Relaxed structures: NaLiZnO2

In NaLiZnO2, a fraction x of the Zn atoms was replaced by Ni. Every composition used one cell of 15 atoms with 3 of these sites, and the atoms and the lattice relaxed.

NaLiZnO2 (P3m1), relaxed in r2SCAN (VASP):
{"group": "P3m1", "cell": {"a": 3.272, "c": 5.774}, "sites": [["Li", "1b", "1/3", "2/3", 0.3108], ["Na", "1a", 0, 0, 0.9988], ["O", "1b", "1/3", "2/3", 0.7199], ["O", "1c", "2/3", "1/3", 0.2609], ["Zn", "1c", "2/3", "1/3", 0.6003]]}

Na3Li3Zn2NiO6 (P31m), spin-polarized, relaxed in PBEsol (VASP):
{"group": "P31m", "cell": {"a": 5.691, "c": 5.751}, "sites": [["Li", "3c", 0, 0.3328, 0.6828], ["Na", "3c", 0, 0.666, 0.0003], ["Ni", "1a", 0, 0, 0.4006], ["O", "1a", 0, 0, 0.7336], ["O", "2b", "1/3", "2/3", 0.7411], ["O", "3c", 0, 0.3319, 0.2871], ["Zn", "2b", "1/3", "2/3", 0.4005]]}

Na3Li3ZnNi2O6 (P31m), spin-polarized, relaxed in PBEsol (VASP):
{"group": "P31m", "cell": {"a": 5.651, "c": 5.727}, "sites": [["Li", "3c", 0, 0.3361, 0.6792], ["Na", "3c", 0, 0.6668, 0.0004], ["Ni", "2b", "1/3", "2/3", 0.3982], ["O", "1a", 0, 0, 0.7437], ["O", "2b", "1/3", "2/3", 0.7372], ["O", "3c", 0, 0.337, 0.2903], ["Zn", "1a", 0, 0, 0.4037]]}

NaLiNiO2 (P3m1), spin-polarized, relaxed in r2SCAN (VASP):
{"group": "P3m1", "cell": {"a": 3.267, "c": 5.636}, "sites": [["Li", "1b", "1/3", "2/3", 0.6771], ["Na", "1a", 0, 0, 0.9979], ["Ni", "1c", "2/3", "1/3", 0.397], ["O", "1b", "1/3", "2/3", 0.2956], ["O", "1c", "2/3", "1/3", 0.7418]]}

NaLiNiO2 (P3m1), spin-polarized, relaxed in PBEsol (VASP):
{"group": "P3m1", "cell": {"a": 3.225, "c": 5.74}, "sites": [["Li", "1b", "1/3", "2/3", 0.6774], ["Na", "1a", 0, 0, 0.0016], ["Ni", "1c", "2/3", "1/3", 0.401], ["O", "1b", "1/3", "2/3", 0.2899], ["O", "1c", "2/3", "1/3", 0.7394]]}
